Relaxed surfaces of OCs2 (P-3m1)

Miller indices refer to the conventional cell with roughly a = 4.2 Å, c = 6.5 Å. A slab's termination, or an adsorbate's site, needn't be the most stable one. Unless it was free, the lattice is the bulk crystal's, which may come from another functional.

A (01-13) slab (16 Cs and 8 O atoms), relaxed in r2SCAN+rVV10:
24
Lattice="4.1055 0 0 -2.0527 12.5756 0 0 0 30.9026" pbc="T T F"
Cs 2.053 1.472 8.363
Cs 0 10.512 9.308
O 2.053 12.246 9.328
Cs 0 4.791 10.016
O 2.053 2.989 10.724
Cs 0 1.226 11.612
Cs 2.053 7.868 11.938
O 0 6.05 12.571
Cs 2.053 4.246 13.259
Cs 0 10.854 13.838
O 2.053 9.027 14.519
Cs 0 7.21 15.151
Cs 0 1.324 15.752
O 0 12.082 16.384
Cs 2.053 10.255 17.065
Cs 2.053 4.288 17.643
O 0 2.484 18.332
Cs 2.053 0.666 18.965
Cs 0 7.308 19.29
O 2.053 5.544 20.179
Cs 0 3.743 20.887
O 0 8.864 21.575
Cs 2.053 10.598 21.595
Cs 2.053 7.062 22.54

A (10-13) slab (16 Cs and 8 O atoms), relaxed in r2SCAN+rVV10:
24
Lattice="4.1055 0 0 2.0527 12.5756 0 0 0 33.4138" pbc="T T F"
Cs 4.105 1.922 9.084
Cs 4.105 10.542 10.081
O 2.053 0.786 10.393
Cs 2.053 7.304 11.844
O 2.053 10.131 12.005
Cs 4.105 0.329 12.34
Cs 4.105 4.201 13.712
O 4.105 7.048 13.777
Cs 4.105 9.832 13.929
O 2.053 4.002 15.672
Cs 2.053 6.818 15.705
Cs 2.053 1.195 15.819
Cs 4.105 3.873 17.595
O 4.105 1.066 17.742
Cs 2.053 10.826 17.709
Cs 4.105 7.812 19.484
O 4.105 10.596 19.637
Cs 2.053 0.867 19.702
Cs 2.053 4.74 21.074
O 2.053 7.513 21.409
Cs 2.053 10.34 21.57
O 4.105 4.282 23.021
Cs 4.105 7.101 23.333
Cs 2.053 3.146 24.33

A (01-12) slab (12 Cs and 6 O atoms), relaxed in r2SCAN+rVV10:
18
Lattice="4.1055 0 0 0 9.7438 0 0 0 29.1457" pbc="T T F"
Cs 2.053 1.575 8.286
Cs 2.053 7.662 8.559
O 0 9.364 8.895
Cs 0 4.491 10.593
O 2.053 2.601 10.896
Cs 0 0.695 11.431
Cs 2.053 7.104 13.041
O 0 5.19 13.349
Cs 2.053 3.301 13.648
Cs 0 9.672 15.498
O 2.053 7.784 15.797
Cs 0 5.87 16.105
Cs 2.053 2.535 17.715
O 0 0.629 18.25
Cs 2.053 8.483 18.552
O 2.053 3.61 20.25
Cs 0 5.312 20.587
Cs 0 1.655 20.859
